Relaxed surfaces of Mn2BeAs2Ba2Te2 (P-4m2)

Miller indices refer to the conventional cell with roughly a = 4.1 Å, c = 13.5 Å. A slab's termination, or an adsorbate's site, needn't be the most stable one. Unless it was free, the lattice is the bulk crystal's, which may come from another functional.

A (103) slab (8 As, 8 Ba, 4 Be, 8 Mn and 8 Te atoms), relaxed in r2SCAN+rVV10 with the first 18 atoms held:
36
Lattice="4.1445 0 0 0 18.3912 0 0 0 26.4886" pbc="T T F"
Mn 0 15.589 10.954
Te 2.072 3.964 11.537
As 0 13.101 11.483
Ba 0 1.072 11.696
Ba 2.072 10.314 11.739
Te 0 7.422 11.898
As 2.072 16.677 11.952
Be 0 4.993 12.481
Mn 2.072 14.188 12.481
Mn 0 12.787 14.008
As 0 10.299 14.537
Te 2.072 1.162 14.591
Ba 0 16.661 14.75
Ba 2.072 7.512 14.793
Te 0 4.62 14.952
As 2.072 13.875 15.005
Be 0 2.191 15.535
Mn 2.072 11.386 15.535
Mn 0 18.318 8.136
Te 2.072 6.837 8.232
As 0 15.801 8.434
As 2.072 1.114 8.82
Ba 0 4.166 8.767
Ba 2.072 13.113 8.783
Te 0 10.294 8.941
Be 0 7.854 9.191
Mn 2.072 16.955 9.37
Mn 0 9.985 17.093
Ba 0 13.617 17.649
Ba 2.072 4.718 17.66
As 0 7.466 17.765
Te 0 2.004 18.027
As 2.072 11.132 18.079
Te 2.072 16.764 18.099
Be 0 18.073 18.194
Mn 2.072 8.653 18.421

A (112) slab (8 As, 8 Ba, 4 Be, 8 Mn and 8 Te atoms), relaxed in r2SCAN+rVV10:
36
Lattice="5.8613 0 0 0 14.7646 0 0 0 25.4509" pbc="T T F"
Te 1.196 8.112 7.878
As 1.487 0.759 7.963
Ba 4.482 2.379 8.516
Ba 4.204 9.831 8.621
Mn 0.093 13.729 8.813
Mn 2.828 13.711 8.818
Be 0.406 6.351 9.158
Te 1.609 4.324 9.404
As 1.43 11.705 9.437
Te 4.366 6.865 10.535
As 4.386 14.381 10.634
Ba 1.476 1.436 11.391
Be 2.934 5.007 11.392
Ba 1.409 8.866 11.395
Mn 2.892 12.446 11.391
Mn 5.841 12.435 11.389
As 4.36 10.497 12.1
Te 4.429 3.18 12.153
Te 1.499 5.768 13.298
As 1.429 13.215 13.351
Ba 4.34 0.081 14.056
Be 0.004 3.94 14.059
Ba 4.407 7.512 14.06
Mn 2.91 11.278 14.062
Mn 5.822 11.266 14.06
As 1.455 9.331 14.817
Te 1.436 2.082 14.916
Te 4.54 4.623 16.047
As 4.361 12.008 16.014
Be 3.337 2.596 16.293
Mn 3.024 9.983 16.638
Mn 5.759 10.001 16.633
Ba 1.273 13.881 16.83
Ba 1.551 6.568 16.935
As 4.418 8.188 17.488
Te 4.127 0.836 17.573

A (103) slab (16 As, 16 Ba, 8 Be, 16 Mn and 16 Te atoms, net moment 0.5 μB), relaxed in r2SCAN+rVV10 with the first 28 atoms held:
72
Lattice="8.2891 0 0 0 18.3912 0 0 0 28.0155" pbc="T T F"
Ba 2.072 10.314 11.739
Ba 6.217 10.314 11.739
Te 0 7.422 11.898
Te 4.145 7.422 11.898
As 2.072 16.677 11.952
As 6.217 16.677 11.952
Be 0 4.993 12.481
Be 4.145 4.993 12.481
Mn 2.072 14.188 12.481
Mn 6.217 14.188 12.481
Mn 0 12.787 14.008
Mn 4.145 12.787 14.008
As 0 10.299 14.537
As 4.145 10.299 14.537
Te 2.072 1.162 14.591
Te 6.217 1.162 14.591
Ba 0 16.661 14.75
Ba 4.145 16.661 14.75
Ba 2.072 7.512 14.793
Ba 6.217 7.512 14.793
Te 0 4.62 14.952
Te 4.145 4.62 14.952
As 2.072 13.875 15.005
As 6.217 13.875 15.005
Be 0 2.191 15.535
Be 4.145 2.191 15.535
Mn 2.072 11.386 15.535
Mn 6.217 11.386 15.535
Mn 0 0.011 8.09
Te 2.068 6.847 8.246
Te 6.221 6.847 8.246
As 0 15.863 8.426
As 4.145 15.747 8.495
As 2.016 1.135 8.811
As 6.273 1.135 8.811
Ba 0 4.102 8.787
Ba 4.145 4.172 8.785
Ba 2.072 13.199 8.791
Ba 6.217 13.199 8.791
Te 0 10.306 8.942
Te 4.145 10.313 8.934
Be 0 7.858 9.188
Be 4.145 7.866 9.169
Mn 2.137 17.013 9.306
Mn 6.152 17.013 9.306
Mn 0 15.628 10.941
Mn 4.145 15.573 10.978
Ba 4.145 0.978 11.4
As 0 13.125 11.536
Ba 0 1.021 11.63
Te 2.078 3.945 11.597
Te 6.212 3.945 11.597
As 4.145 13.092 11.554
Mn 4.145 9.933 16.944
Mn 0 9.969 17.116
Ba 2.067 4.665 17.646
Ba 6.222 4.665 17.646
Ba 0 13.649 17.643
Ba 4.145 13.684 17.603
As 0 7.486 17.812
As 4.145 7.469 17.804
Te 0 1.986 18.049
Te 4.145 1.985 18.047
As 2.121 11.122 18.123
As 6.168 11.122 18.123
Te 2.07 16.747 18.125
Te 6.219 16.747 18.125
Be 0 18.06 18.207
Be 4.145 18.058 18.207
Mn 2.086 8.635 18.516
Mn 6.203 8.635 18.516
Mn 4.145 10.034 19.564

A (001) slab (4 As, 4 Ba, 2 Be, 4 Mn and 4 Te atoms), relaxed in r2SCAN+rVV10 with the first 6 atoms held:
18
Lattice="5.8613 0 0 0 5.8613 0 0 0 29.3514" pbc="T T F"
As 1.465 1.465 12.732
As 4.396 4.396 12.732
Ba 4.396 1.465 14.612
Ba 1.465 4.396 14.612
Te 1.465 1.465 16.636
Te 4.396 4.396 16.636
Ba 4.396 4.396 8.421
As 4.396 1.465 9.766
As 1.465 4.396 9.766
Mn 0.014 0.014 11.254
Mn 2.917 0.014 11.254
Mn 0.014 2.917 11.254
Mn 2.916 2.916 11.254
Be 2.986 2.986 18.046
Be 5.806 5.806 18.046
Te 4.396 1.465 19.42
Te 1.465 4.396 19.42
Ba 1.465 1.465 20.795

A (111) slab (16 As, 16 Ba, 8 Be, 16 Mn and 16 Te atoms), relaxed in r2SCAN+rVV10 with the first 26 atoms held:
72
Lattice="11.7225 0 0 2.9306 13.8646 0 0 0 27.2577" pbc="T T F"
Te 4.396 4.329 11.902
Te 10.257 4.329 11.902
Mn 2.931 12.626 12.197
Mn 5.861 12.626 12.197
Mn 8.792 12.626 12.197
Mn 11.723 12.626 12.197
Te 7.327 7.058 12.492
Te 13.188 7.058 12.492
Ba 4.396 9.036 12.919
Ba 10.257 9.036 12.919
As 7.327 10.874 13.317
As 13.188 10.874 13.317
Be 5.861 5.384 13.629
Be 11.723 5.384 13.629
As 4.396 13.758 13.941
As 10.257 13.758 13.941
Ba 4.396 1.732 14.338
Ba 10.257 1.732 14.338
Te 1.465 3.709 14.766
Te 7.327 3.709 14.766
Mn 2.931 12.006 15.061
Mn 5.861 12.006 15.061
Mn 8.792 12.006 15.061
Mn 11.723 12.006 15.061
Te 4.396 6.438 15.356
Te 10.257 6.438 15.356
As 7.315 1.049 8.179
As 1.527 1.135 8.219
Ba 10.277 2.758 8.369
Ba 4.531 2.939 8.515
Te 7.547 4.848 8.924
Te 1.504 4.989 9.056
Mn 8.868 13.346 9.405
Mn 11.608 13.347 9.413
Mn 3.069 13.4 9.401
Mn 5.802 13.385 9.408
Te 4.21 7.823 9.65
Te 10.219 7.66 9.676
Ba 7.193 9.487 10.001
Ba 13.138 9.715 10
As 4.409 11.539 10.424
As 10.231 11.499 10.438
Be 11.726 6.015 10.633
Be 3.067 6.012 10.68
Be 8.638 6.005 10.673
As 10.256 0.514 11.043
As 4.414 0.53 11.077
Ba 1.502 2.401 11.427
Ba 7.32 2.435 11.352
Ba 7.361 8.365 15.831
Ba 13.184 8.333 15.905
As 4.398 10.243 16.202
As 10.272 10.246 16.191
Be 2.776 4.763 16.583
Be 5.864 4.751 16.624
Be 8.928 4.757 16.579
As 7.312 13.114 16.834
As 13.191 13.111 16.819
Ba 7.273 1.058 17.26
Ba 1.333 1.281 17.254
Te 10.072 2.946 17.609
Te 4.356 3.106 17.582
Mn 2.835 11.272 17.847
Mn 8.717 11.262 17.848
Mn 5.983 11.241 17.853
Mn 11.817 11.275 17.855
Te 7.364 5.777 18.202
Te 1.683 5.918 18.332
Ba 10.393 7.832 18.743
Ba 4.419 8.003 18.886
As 7.383 9.641 19.032
As 13.185 9.71 19.084

A (116) slab (12 As, 12 Ba, 6 Be, 12 Mn and 12 Te atoms), relaxed in r2SCAN+rVV10 with the first 18 atoms held:
54
Lattice="5.8613 0 0 0 22.1998 0 0 0 25.2935" pbc="T T F"
As 1.465 8.532 11.478
Te 1.465 19.681 11.541
Ba 1.465 16.124 11.727
Ba 1.465 5.063 11.777
Mn 0 10.593 11.752
Mn 2.931 10.593 11.752
Be 0 21.693 11.752
Te 1.465 1.506 11.964
As 1.465 12.655 12.027
As 4.396 6.211 13.267
Te 4.396 17.359 13.33
Mn 0 8.272 13.541
Mn 2.931 8.272 13.541
Ba 4.396 13.803 13.516
Be 2.931 19.372 13.541
Ba 4.396 2.741 13.566
As 4.396 10.334 13.816
Te 4.396 21.385 13.752
Te 1.71 2.202 7.811
As 1.457 13.253 7.902
Te 1.216 6.306 8.279
Ba 1.421 9.98 8.347
Mn 0.114 15.336 8.305
Mn 2.81 15.335 8.304
As 1.465 17.403 8.391
Ba 1.54 21.086 8.36
Be 0.436 4.049 8.529
As 4.381 10.773 9.653
Te 4.482 21.957 9.687
Be 2.999 1.821 9.82
Mn 2.931 12.895 9.919
Mn 5.846 12.894 9.922
Ba 4.413 18.372 9.988
Te 4.441 3.823 10.106
Ba 4.297 7.323 10.071
As 4.391 14.956 10.216
As 1.461 3.909 15.077
Ba 1.366 11.543 15.222
Te 1.51 15.043 15.188
Ba 1.483 0.493 15.305
Mn 0 5.971 15.375
Mn 2.916 5.972 15.372
Be 0.068 17.045 15.473
As 1.45 8.093 15.641
Te 1.552 19.108 15.606
Be 3.366 14.817 16.764
As 4.396 1.462 16.903
Ba 4.351 8.886 16.946
Ba 4.471 19.979 16.933
Mn 3.045 3.529 16.989
Mn 5.74 3.531 16.99
Te 4.147 12.56 17.014
As 4.388 5.613 17.391
Te 4.641 16.664 17.482
